Relaxed point defects in Nd6Mg22Sc (R3m)

Each is one defect in a periodic cell, named by the atoms that it adds and removes. Nearby atoms may have rearranged, and its site needn't be the most stable one. Unless it was free, the lattice is the bulk crystal's, which may come from another functional.

One interstitial H atom (HMg22Nd6Sc, net moment 1 μB), relaxed in r2SCAN with the lattice free:
30
Lattice="0 5.8993 -8.3333 -5.109 -2.9497 -8.3333 -5.109 2.9497 8.3333" pbc="T T T"
H -5.109 2.943 -14.468
Sc -5.109 2.943 -12.439
Mg -5.109 1.08 -9.744
Mg -6.722 3.875 -9.744
Mg -3.495 3.875 -9.744
Mg -7.661 1.47 -8.328
Mg -2.557 1.47 -8.328
Mg -5.109 5.89 -8.328
Mg -5.109 2.943 -7.168
Nd -5.109 -0.679 -6.686
Nd -8.245 4.754 -6.686
Nd -1.972 4.754 -6.686
Mg -7.572 1.521 -5.176
Mg -2.645 1.521 -5.176
Mg -5.109 5.787 -5.176
Mg -5.109 2.943 -4.133
Mg -5.109 0.08 -3.185
Mg -7.588 4.375 -3.185
Mg -2.629 4.375 -3.185
Nd -8.178 1.171 -1.664
Nd -2.04 1.171 -1.664
Nd -5.109 6.487 -1.664
Mg -5.109 2.943 -1.153
Mg -6.732 2.006 1.418
Mg -3.485 2.006 1.418
Mg -5.109 4.817 1.418
Mg -5.109 2.943 4.044
Mg -7.632 1.486 4.181
Mg -2.586 1.486 4.181
Mg -5.109 5.856 4.181
